Relaxed crystal structures

Li2Ti4O9 (C2/m), relaxed in HSE06:
{"group": "C2/m", "cell": {"a": 17.391, "b": 3.755, "c": 11.882, "beta": 106.86}, "sites": [["Li", "4i", 0.424, 0, 0.4147], ["Li", "4i", 0.4685, 0, 0.1968], ["Ti", "4i", 0.3825, 0, 0.6365], ["Ti", "4i", 0.3477, 0, 0.8792], ["Ti", "4i", 0.298, 0, 0.1028], ["Ti", "4i", 0.2545, 0, 0.3312], ["O", "4i", 0.8501, 0, 0.6395], ["O", "4i", 0.8126, 0, 0.8592], ["O", "4i", 0.768, 0, 0.0781], ["O", "4i", 0.7288, 0, 0.2977], ["O", "4i", 0.4782, 0, 0.6223], ["O", "4i", 0.4267, 0, 0.8157], ["O", "4i", 0.3857, 0, 0.0443], ["O", "4i", 0.3453, 0, 0.2571], ["O", "4i", 0.3266, 0, 0.4691]]}
